Relaxed point defects in As2O3 (Fd-3m)

Each is one defect in a periodic cell, named by the atoms that it adds and removes. Nearby atoms may have rearranged, and its site needn't be the most stable one. Unless it was free, the lattice is the bulk crystal's, which may come from another functional.

Tc in place of one As atom (As31O48Tc, charge -1, atomic moments summing to 0.9 μB), loosely relaxed in HSE06:
80
Lattice="0 10.9246 0 -10.9246 0 0 0 0 10.9246" pbc="T T T"
As -8.439 0.164 0.161
As -10.765 2.517 0.158
As -3.018 5.615 0.312
As -5.315 7.906 0.317
O -1.441 9.496 0.484
O -7.057 3.899 0.778
O -9.713 3.455 1.209
O -7.525 1.195 1.271
O -9.593 10.336 1.33
O -0.565 1.38 1.364
O -2.183 6.816 1.358
O -4.112 8.742 1.36
O -4.117 4.903 1.542
O -6.021 6.804 1.545
O -1.37 4.072 2.12
O -6.859 9.548 2.128
Tc -8.465 2.458 2.446
As -10.755 0.17 2.487
As -2.906 8.022 2.474
As -5.185 5.736 2.721
As -0.056 5.104 2.774
As -5.83 10.867 2.788
As -2.494 2.961 2.965
As -7.955 8.404 2.967
O -9.644 1.203 3.396
O -3.999 6.917 3.374
O -7.008 0.753 3.902
O -10.148 3.909 3.868
O -1.09 5.934 4.018
O -4.987 9.822 4.02
O -1.331 2.141 4.061
O -3.153 4.141 4.148
O -8.787 9.554 4.062
O -6.771 7.751 4.15
O -4.106 1.541 4.905
O -9.377 6.808 4.905
As -0.029 2.826 5.088
As -8.12 10.874 5.085
As -2.216 5.238 5.222
As -5.686 8.702 5.228
As -3.008 0.314 5.616
As -10.603 7.912 5.611
As -5.185 2.713 5.735
As -8.203 5.738 5.741
O -1.08 4.041 5.924
O -6.892 9.824 5.927
O -0.46 6.754 6.746
O -4.168 10.461 6.748
O -2.177 1.364 6.817
O -6.017 1.539 6.81
O -9.383 4.904 6.808
O -9.559 8.745 6.814
O -4.003 3.371 6.921
O -7.548 6.918 6.927
O -1.433 9.497 7.565
O -6.777 4.139 7.77
As -5.306 0.309 7.907
As -10.611 5.619 7.907
As -2.903 2.477 8.023
As -8.447 8.022 8.021
As -0.287 10.647 8.348
As -7.96 2.958 8.429
As -2.572 8.353 8.35
O -4.109 1.36 8.744
As -5.703 5.232 8.71
O -9.565 6.818 8.745
O -1.438 0.486 9.49
O -1.43 7.575 9.495
O -10.445 9.497 9.489
O -3.359 9.495 9.49
O -6.864 2.137 9.59
O -8.803 4.069 9.554
O -5.001 4.034 9.846
O -6.906 5.927 9.837
O -9.56 1.378 10.358
O -4.18 6.748 10.462
As -0.283 8.358 10.646
As -2.581 10.645 10.639
As -5.837 2.818 10.894
As -8.151 5.098 10.871

Tc in place of one As atom (As31O48Tc, charge -2), relaxed in HSE06:
80
Lattice="0 10.9246 0 -10.9246 0 0 0 0 10.9246" pbc="T T T"
As -8.401 0.189 0.188
As -10.732 2.526 0.191
As -3.033 5.594 0.329
As -5.333 7.887 0.329
O -1.439 9.49 0.482
O -7.048 3.87 0.785
O -7.443 1.235 1.231
O -9.682 3.481 1.234
O -0.552 1.385 1.382
O -2.192 6.809 1.355
O -4.119 8.732 1.354
O -9.543 10.372 1.38
O -4.126 4.895 1.564
O -6.029 6.793 1.564
O -1.359 4.063 2.112
O -6.864 9.559 2.11
As -10.73 0.195 2.526
Tc -8.418 2.5 2.493
As -2.911 8.017 2.472
As -5.193 5.729 2.745
As -0.009 5.068 2.762
As -5.859 10.911 2.756
As -2.493 2.955 2.949
As -7.971 8.427 2.951
O -4.001 6.923 3.38
O -9.684 1.238 3.481
O -7.041 0.781 3.87
O -10.142 3.884 3.875
O -1.064 5.912 4.006
O -5.013 9.858 4.002
O -1.358 2.12 4.056
O -3.141 4.142 4.137
O -6.783 7.78 4.138
O -8.805 9.564 4.056
O -4.126 1.564 4.891
O -9.36 6.799 4.897
As -0.004 2.768 5.058
As -8.156 10.92 5.055
As -2.182 5.221 5.218
As -5.704 8.741 5.216
As -3.03 0.335 5.594
As -10.59 7.895 5.597
As -5.196 2.745 5.721
As -8.18 5.73 5.73
O -1.062 4.012 5.906
O -6.912 9.863 5.903
O -0.446 6.74 6.735
O -4.186 10.479 6.731
O -2.19 1.363 6.809
O -6.028 1.563 6.789
O -9.363 4.899 6.797
O -9.563 8.736 6.811
O -4.005 3.383 6.916
O -7.543 6.923 6.924
O -1.431 9.495 7.565
O -6.79 4.137 7.78
As -5.328 0.332 7.885
As -10.595 5.6 7.892
As -2.912 2.481 8.014
As -8.446 8.017 8.019
As -7.977 2.95 8.426
As -2.57 8.356 8.352
As -0.284 10.644 8.352
O -4.117 1.359 8.729
As -5.71 5.214 8.743
O -9.566 6.811 8.735
O -1.438 0.483 9.49
O -1.432 7.568 9.492
O -10.446 9.491 9.491
O -3.359 9.495 9.491
O -6.87 2.111 9.56
O -8.813 4.055 9.563
O -5.02 4.002 9.861
O -6.919 5.9 9.865
O -9.545 1.38 10.371
O -4.191 6.732 10.477
As -0.285 8.353 10.643
As -2.576 10.642 10.641
As -5.867 2.754 10.915
As -8.165 5.053 10.921
